Relaxed structures: Pm-3m LaPb3(111) on P3121 BaZnO2(10-10)

2 cells of LaPb3(111) on 2 of BaZnO2(10-10), with [10-1] along [0001]; the film is strained by −2.7% and −3.7% in the plane and +2.9% along its normal. The learned potential PET-MAD placed the film on the substrate, for up to three pairs of terminations. DFT then relaxed up to 6 Å on each side of the interface, with the rest of the substrate held and the rest of the film rigid, and the same atoms of each slab alone.

The interface (24 Ba, 10 La, 48 O, 30 Pb and 24 Zn atoms), relaxed in r2SCAN+rVV10:
136
Lattice="0 6.7012 0 -11.7255 0 0 0 0 48" pbc="T T F"
Ba -10.864 4.152 7.292
Ba -5.002 4.152 7.292
O -7.496 4.737 7.331
O -1.633 4.737 7.331
O -6.314 1.936 7.991
O -0.451 1.936 7.991
Zn -10.633 1.004 8.261
Zn -4.771 1.004 8.261
Zn -7.667 3.288 8.565
Zn -1.804 3.288 8.565
O -9.308 2.29 8.749
O -3.445 2.29 8.749
Ba -7.765 6.571 8.959
Ba -1.903 6.571 8.959
O -10.425 6.035 9.071
O -4.562 6.035 9.071
O -6.777 4.135 10.206
O -0.915 4.135 10.206
Zn -11.28 5.524 10.76
Zn -5.418 5.524 10.76
Ba -10.883 2.341 10.898
Ba -5.021 2.341 10.898
O -6.596 0.277 11.452
O -0.734 0.277 11.452
O -10.398 4.746 12.306
O -4.535 4.746 12.306
Ba -7.78 4.467 12.548
Ba -1.918 4.467 12.548
Zn -7.579 1.117 12.897
Zn -1.716 1.117 12.897
O -9.303 1.955 12.938
O -3.44 1.955 12.938
O -6.371 2.512 13.724
O -0.509 2.512 13.724
Zn -10.51 3.351 13.765
Zn -4.647 3.351 13.765
Ba -10.712 0 14.114
Ba -4.849 0 14.114
O -7.466 6.423 14.356
O -1.604 6.423 14.356
O -9.613 4.189 15.237
O -3.75 4.189 15.237
Ba -7.89 2.234 15.869
Ba -2.027 2.234 15.869
Zn -8.293 5.584 15.869
Zn -2.43 5.584 15.869
O -9.613 0.278 16.502
O -3.75 0.278 16.502
O -7.466 4.746 17.383
O -1.604 4.746 17.383
Ba -10.712 4.467 17.625
Ba -4.849 4.467 17.625
Zn -10.51 1.117 17.974
Zn -4.647 1.117 17.974
O -6.371 1.955 18.015
O -0.509 1.955 18.015
O -9.303 2.512 18.801
O -3.44 2.512 18.801
Zn -7.579 3.351 18.842
Zn -1.716 3.351 18.842
Ba -7.78 0 19.191
Ba -1.918 0 19.191
O -10.398 6.423 19.433
O -4.535 6.423 19.433
O -6.682 4.189 20.314
O -0.819 4.189 20.314
Ba -10.821 2.234 20.947
Ba -4.959 2.234 20.947
Zn -11.225 5.584 20.947
Zn -5.362 5.584 20.947
O -0.825 0.233 21.621
O -6.68 0.292 21.594
O -10.313 4.679 22.336
O -4.583 4.792 22.514
Ba -1.987 4.47 22.645
Ba -7.684 4.53 22.798
Zn -1.772 1.125 23.02
Zn -7.521 1.146 23.08
O -9.282 1.925 23.102
O -3.434 2.037 23.052
O -0.477 2.522 23.745
Zn -10.475 3.348 23.829
O -6.348 2.535 23.97
Zn -4.62 3.382 23.962
Ba -10.649 6.567 24.102
Ba -4.839 0.127 24.526
O -1.689 6.419 24.525
O -7.601 6.56 24.624
O -9.452 4.302 25.134
O -3.89 4.434 25.456
Ba -8.159 2.261 25.922
Zn -2.185 5.303 26.016
Ba -1.236 1.823 26.053
Zn -8.433 5.648 26.162
O -3.783 1.609 26.401
O -10.018 0.442 26.613
La -4.34 3.333 27.445
Pb -1.425 4.997 28.642
Pb -7.193 5.12 28.636
La -10.21 0.108 28.731
Pb -4.184 6.69 29.041
Pb -7.072 1.787 29.232
Pb -10.022 3.447 29.16
Pb -1.549 1.744 29.428
Pb -3.422 5.053 31.804
Pb -9.234 1.735 31.899
Pb -3.426 1.73 31.948
Pb -6.24 3.386 31.913
Pb -9.278 5.083 31.883
Pb -0.408 0.046 32.039
La -6.363 0.022 32.08
La -0.438 3.398 32.139
Pb -8.298 0.044 34.907
La -2.436 0.044 34.907
Pb -11.23 1.719 34.907
Pb -5.367 1.719 34.907
La -8.298 3.395 34.907
Pb -2.436 3.395 34.907
Pb -11.23 5.07 34.907
Pb -5.367 5.07 34.907
La -10.244 0.042 37.688
La -4.382 3.392 37.688
Pb -4.311 0.043 37.831
Pb -1.468 1.678 37.819
Pb -7.333 1.761 37.832
Pb -10.174 3.394 37.831
Pb -7.33 5.028 37.819
Pb -1.47 5.111 37.832
La -6.322 0.031 40.474
La -0.459 3.381 40.474
Pb -0.452 0.029 40.805
Pb -9.255 1.7 40.79
Pb -3.39 1.705 40.787
Pb -6.314 3.38 40.805
Pb -9.253 5.055 40.787
Pb -3.392 5.051 40.79

The strained slab of Pm-3m LaPb3(111) alone (10 La and 30 Pb atoms), relaxed in r2SCAN+rVV10:
40
Lattice="0 6.7012 0 -11.7255 0 0 0 0 25.6" pbc="T T F"
Pb -4.536 0.047 6.921
Pb -7.405 1.689 6.909
Pb -1.542 1.758 6.911
Pb -10.398 3.398 6.921
Pb -1.543 5.04 6.909
Pb -7.405 5.109 6.911
La -10.357 0.047 7.203
La -4.494 3.397 7.203
Pb -0.65 0.042 9.84
Pb -6.513 3.393 9.84
Pb -9.352 1.748 9.862
Pb -3.489 1.688 9.86
Pb -9.352 5.038 9.86
Pb -3.489 5.098 9.862
La -6.427 0.042 10.023
La -0.564 3.393 10.023
Pb -8.378 0.038 12.795
La -2.516 0.038 12.795
Pb -11.31 1.713 12.795
Pb -5.447 1.713 12.795
La -8.378 3.389 12.795
Pb -2.516 3.389 12.795
Pb -11.31 5.064 12.795
Pb -5.447 5.064 12.795
La -10.325 0.036 15.576
La -4.462 3.386 15.576
Pb -4.391 0.037 15.719
Pb -1.548 1.672 15.707
Pb -7.413 1.754 15.72
Pb -10.254 3.388 15.719
Pb -7.411 5.022 15.707
Pb -1.55 5.105 15.72
La -6.402 0.025 18.362
La -0.539 3.375 18.362
Pb -0.532 0.023 18.692
Pb -9.335 1.694 18.678
Pb -3.47 1.698 18.674
Pb -6.395 3.374 18.692
Pb -9.333 5.049 18.674
Pb -3.472 5.045 18.678

The interface (24 Ba, 10 La, 48 O, 30 Pb and 24 Zn atoms), relaxed in r2SCAN+rVV10:
136
Lattice="0 6.7012 0 -11.7255 0 0 0 0 48" pbc="T T F"
Ba -10.751 6.277 7.151
Ba -4.889 6.277 7.151
O -7.195 0.009 7.634
O -1.333 0.009 7.634
O -9.625 4.282 8.135
O -3.762 4.282 8.135
Zn -8.244 5.579 8.735
Zn -2.381 5.579 8.735
Ba -7.984 2.219 8.777
Ba -2.122 2.219 8.777
O -9.693 0.324 9.353
O -3.83 0.324 9.353
O -7.486 4.763 10.317
O -1.623 4.763 10.317
Ba -10.692 4.463 10.534
Ba -4.829 4.463 10.534
Zn -10.542 1.115 10.874
Zn -4.679 1.115 10.874
O -6.381 1.979 10.898
O -0.518 1.979 10.898
O -9.287 2.486 11.672
O -3.425 2.486 11.672
Zn -7.574 3.363 11.734
Zn -1.711 3.363 11.734
Ba -7.784 0.011 12.094
Ba -1.921 0.011 12.094
O -10.413 6.441 12.343
O -4.55 6.441 12.343
O -6.682 4.189 13.217
O -0.819 4.189 13.217
Ba -10.821 2.234 13.849
Ba -4.959 2.234 13.849
Zn -11.225 5.584 13.849
Zn -5.362 5.584 13.849
O -6.682 0.278 14.481
O -0.819 0.278 14.481
O -10.398 4.746 15.362
O -4.535 4.746 15.362
Ba -7.78 4.467 15.604
Ba -1.918 4.467 15.604
Zn -7.579 1.117 15.954
Zn -1.716 1.117 15.954
O -9.303 1.955 15.994
O -3.44 1.955 15.994
O -6.371 2.512 16.781
O -0.509 2.512 16.781
Zn -10.51 3.351 16.821
Zn -4.647 3.351 16.821
Ba -10.712 0 17.17
Ba -4.849 0 17.17
O -7.466 6.423 17.413
O -1.604 6.423 17.413
O -9.613 4.189 18.294
O -3.75 4.189 18.294
Ba -7.89 2.234 18.926
Ba -2.027 2.234 18.926
Zn -8.293 5.584 18.926
Zn -2.43 5.584 18.926
O -9.613 0.278 19.558
O -3.75 0.278 19.558
O -7.466 4.746 20.439
O -1.604 4.746 20.439
Ba -10.712 4.467 20.682
Ba -4.849 4.467 20.682
Zn -10.51 1.117 21.031
Zn -4.647 1.117 21.031
O -6.371 1.955 21.072
O -0.509 1.955 21.072
O -9.286 2.51 21.781
O -3.425 2.501 21.832
Zn -7.57 3.33 21.888
Zn -1.724 3.386 21.921
Ba -1.844 0.036 22.236
Ba -7.854 6.664 22.231
O -10.498 6.47 22.483
O -4.49 6.412 22.554
O -6.618 4.097 23.331
O -0.893 4.333 23.387
Ba -10.809 2.373 23.901
Ba -4.919 2.081 23.99
Zn -5.363 5.504 23.989
Zn -11.185 5.765 24.155
O -6.827 0.092 24.596
O -0.785 0.421 24.809
O -10.02 4.726 25.184
O -4.76 4.503 25.52
Ba -2.211 4.858 25.552
Zn -7.736 1.111 25.843
O -3.115 2.225 25.84
Ba -7.526 4.409 25.769
O -9.206 2.188 25.906
Zn -1.393 1.577 26.226
Zn -10.323 3.592 26.708
O -6.23 1.999 26.837
Zn -4.518 3.082 26.876
O -0.514 3.311 26.949
Pb -9.298 6.099 28.752
La -6.291 1.211 28.878
Pb -0.473 0.784 28.995
La -0.484 4.117 29.092
Pb -3.4 6.018 29.11
Pb -9.214 2.74 29.207
Pb -6.311 4.533 29.324
Pb -3.395 2.71 29.361
Pb -10.167 4.427 31.904
Pb -1.496 6.164 31.885
Pb -4.387 1.04 32.03
Pb -7.33 6.118 31.952
La -10.283 1.053 32.101
Pb -7.328 2.733 32.054
Pb -1.419 2.801 32.167
La -4.407 4.384 32.237
Pb -8.311 1.05 34.977
La -2.449 1.05 34.977
Pb -11.243 2.726 34.977
Pb -5.38 2.726 34.977
La -8.311 4.401 34.977
Pb -2.449 4.401 34.977
Pb -11.243 6.076 34.977
Pb -5.38 6.076 34.977
La -6.365 1.048 37.758
La -0.502 4.399 37.758
Pb -0.573 1.05 37.901
Pb -3.416 2.684 37.889
Pb -9.277 2.767 37.902
Pb -6.435 4.4 37.901
Pb -9.279 6.035 37.889
Pb -3.414 6.118 37.902
La -10.287 1.037 40.544
La -4.425 4.388 40.544
Pb -4.432 1.036 40.875
Pb -7.355 2.707 40.86
Pb -1.494 2.711 40.857
Pb -10.295 4.387 40.875
Pb -7.357 6.062 40.857
Pb -1.492 6.057 40.86

The interface (24 Ba, 10 La, 48 O, 30 Pb and 24 Zn atoms), relaxed in r2SCAN+rVV10:
136
Lattice="0 6.7012 0 -11.7255 0 0 0 0 48" pbc="T T F"
O -6.508 1.656 6.993
O -0.645 1.656 6.993
Zn -10.591 1.402 7.268
Zn -4.728 1.402 7.268
Zn -7.434 2.989 7.924
Zn -1.572 2.989 7.924
O -9.21 2.436 7.97
O -3.348 2.436 7.97
Ba -7.829 6.457 8.09
Ba -1.966 6.457 8.09
O -10.328 6.549 8.483
O -4.465 6.549 8.483
O -6.747 4.204 9.182
O -0.884 4.204 9.182
Zn -11.223 5.571 9.822
Zn -5.36 5.571 9.822
Ba -10.813 2.254 10.029
Ba -4.95 2.254 10.029
O -6.766 0.233 10.512
O -0.903 0.233 10.512
O -10.477 4.733 11.408
O -4.614 4.733 11.408
Ba -7.785 4.493 11.635
Ba -1.923 4.493 11.635
Zn -7.579 1.11 12.007
Zn -1.716 1.11 12.007
O -9.303 1.955 12.071
O -3.44 1.955 12.071
O -6.371 2.512 12.857
O -0.509 2.512 12.857
Zn -10.51 3.351 12.897
Zn -4.647 3.351 12.897
Ba -10.712 0 13.247
Ba -4.849 0 13.247
O -7.466 6.423 13.489
O -1.604 6.423 13.489
O -9.613 4.189 14.37
O -3.75 4.189 14.37
Ba -7.89 2.234 15.002
Ba -2.027 2.234 15.002
Zn -8.293 5.584 15.002
Zn -2.43 5.584 15.002
O -9.613 0.278 15.635
O -3.75 0.278 15.635
O -7.466 4.746 16.516
O -1.604 4.746 16.516
Ba -10.712 4.467 16.758
Ba -4.849 4.467 16.758
Zn -10.51 1.117 17.107
Zn -4.647 1.117 17.107
O -6.371 1.955 17.148
O -0.509 1.955 17.148
O -9.303 2.512 17.934
O -3.44 2.512 17.934
Zn -7.579 3.351 17.975
Zn -1.716 3.351 17.975
Ba -7.78 0 18.324
Ba -1.918 0 18.324
O -10.398 6.423 18.566
O -4.535 6.423 18.566
O -6.682 4.189 19.447
O -0.819 4.189 19.447
Ba -10.821 2.234 20.08
Ba -4.959 2.234 20.08
Zn -11.225 5.584 20.08
Zn -5.362 5.584 20.08
O -6.682 0.278 20.712
O -0.819 0.278 20.712
O -4.53 4.704 21.572
O -10.383 4.837 21.603
Ba -7.681 4.521 21.94
Ba -1.908 4.452 21.922
Zn -7.639 1.251 22.008
O -9.249 2.26 22.154
Zn -1.645 1.077 22.27
O -3.382 1.821 22.265
O -6.272 2.393 22.836
Ba -10.529 0.149 23.143
O -0.455 2.498 23.071
Zn -4.63 3.299 23.057
Zn -10.543 3.501 23.059
Ba -5.061 6.679 23.31
O -7.935 0.079 23.559
O -1.185 6.35 23.918
O -3.458 4.043 24.353
O -9.68 4.352 24.581
O -6.593 4.521 24.753
Ba -7.89 2.343 25.021
Zn -2.441 5.545 25.116
Zn -8.094 5.603 25.095
Ba -2.122 2.069 25.28
O -3.798 0.175 25.509
Ba -11.149 5.272 26.351
Ba -4.946 4.809 26.461
O -8.672 0.014 26.579
O -1.94 4.488 26.814
La -8.156 0.369 28.662
Pb -10.985 2.326 28.885
La -2.13 4.079 28.986
Pb -5.131 2.101 29.062
Pb -8.113 3.746 29.098
Pb -2.222 0.702 29.227
Pb -5.16 5.594 29.707
Pb -10.985 5.762 29.695
Pb -1.05 2.176 31.915
Pb -6.946 2.315 31.876
Pb -9.802 0.593 32.233
Pb -3.98 3.908 32.247
La -9.884 3.921 32.302
Pb -6.982 5.642 32.264
Pb -1.12 5.559 32.262
La -4.035 0.597 32.365
Pb -5.989 0.563 35.148
La -0.126 0.563 35.148
Pb -8.92 2.238 35.148
Pb -3.057 2.238 35.148
La -5.989 3.913 35.148
Pb -0.126 3.913 35.148
Pb -8.92 5.589 35.148
Pb -3.057 5.589 35.148
La -7.935 0.561 37.928
La -2.072 3.911 37.928
Pb -2.002 0.562 38.072
Pb -10.884 2.196 38.059
Pb -5.023 2.279 38.072
Pb -7.864 3.912 38.072
Pb -5.021 5.547 38.059
Pb -10.886 5.63 38.072
La -4.013 0.549 40.715
La -9.875 3.9 40.715
Pb -9.868 0.548 41.045
Pb -6.945 2.219 41.031
Pb -1.081 2.223 41.027
Pb -4.005 3.899 41.045
Pb -6.943 5.574 41.027
Pb -1.083 5.569 41.031
